Relaxed crystal structures

Cs2AgNbSe4 (Fddd), relaxed in r2SCAN+rVV10:
{"group": "Fddd", "origin": 2, "cell": {"a": 6.112, "b": 19.045, "c": 27.466}, "sites": [["Cs", "16g", 0.125, 0.125, 0.4655], ["Ag", "8a", 0.125, 0.125, 0.125], ["Nb", "8b", 0.625, 0.125, 0.125], ["Se", "32h", 0.4047, 0.199, 0.1772]]}

CsTlSe (C2/m), relaxed in r2SCAN+rVV10:
{"group": "C2/m", "cell": {"a": 15.452, "b": 4.454, "c": 8.446, "beta": 130.26}, "sites": [["Cs", "4i", 0.5627, 0, 0.2865], ["Tl", "4i", 0.8354, 0, 0.2457], ["Se", "4i", 0.8246, 0, 0.8803]]}

Cs2TlTaSe4 (I-42m), relaxed in r2SCAN+rVV10:
{"group": "I-42m", "cell": {"a": 8.569, "c": 7.882}, "sites": [["Ta", "2a", 0, 0, 0], ["Tl", "2b", 0, 0, 0.5], ["Cs", "4c", 0, 0.5, 0], ["Se", "8i", 0.1579, 0.1579, 0.1849]]}

CsTlHgSe2 (Pmc21), relaxed in r2SCAN+rVV10:
{"group": "Pmc2_1", "cell": {"a": 4.463, "b": 8.8, "c": 8.4}, "sites": [["Cs", "2a", 0, 0.2211, 0], ["Tl", "2a", 0, 0.3742, 0.4095], ["Hg", "2b", 0.5, 0.1355, 0.6547], ["Se", "2b", 0.5, 0.1037, 0.322], ["Se", "2b", 0.5, 0.4211, 0.6824]]}

CsKHgSe2 (Pmc21), relaxed in r2SCAN+rVV10:
{"group": "Pmc2_1", "cell": {"a": 4.552, "b": 8.161, "c": 9.495}, "sites": [["Cs", "2a", 0, 0.1725, 0], ["K", "2a", 0, 0.3723, 0.3446], ["Hg", "2b", 0.5, 0.1992, 0.6681], ["Se", "2b", 0.5, 0.0684, 0.2856], ["Se", "2b", 0.5, 0.4833, 0.5906]]}

Cs2Tl4Se3 (C2/m), relaxed in r2SCAN+rVV10:
{"group": "C2/m", "cell": {"a": 13.273, "b": 4.445, "c": 11.464, "beta": 104.25}, "sites": [["Cs", "4i", 0.1377, 0, 0.5946], ["Tl", "4i", 0.615, 0, 0.9053], ["Tl", "4i", 0.151, 0, 0.2293], ["Se", "2a", 0, 0, 0], ["Se", "4i", 0.4484, 0, 0.6682]]}

Cs2Tl4Se3 (P-1), relaxed in r2SCAN+rVV10:
{"group": "P-1", "cell": {"a": 6.772, "b": 9.155, "c": 12.053, "alpha": 102.43, "beta": 107.08, "gamma": 109.14}, "sites": [["Cs", "2i", 0.1447, -0.0071, 0.3826], ["Cs", "2i", 0.1898, 0.5369, 0.4157], ["Tl", "2i", 0.2175, 0.8749, 0.9132], ["Tl", "2i", 0.2043, 0.4832, 0.8835], ["Tl", "2i", 0.3582, 0.2716, 0.2192], ["Tl", "2i", 0.406, 0.7668, 0.1844], ["Se", "2i", 0.31, 0.8664, 0.6848], ["Se", "2i", 0.3161, 0.3742, 0.6612], ["Se", "2i", 0.3122, 0.2321, 0.9652]]}
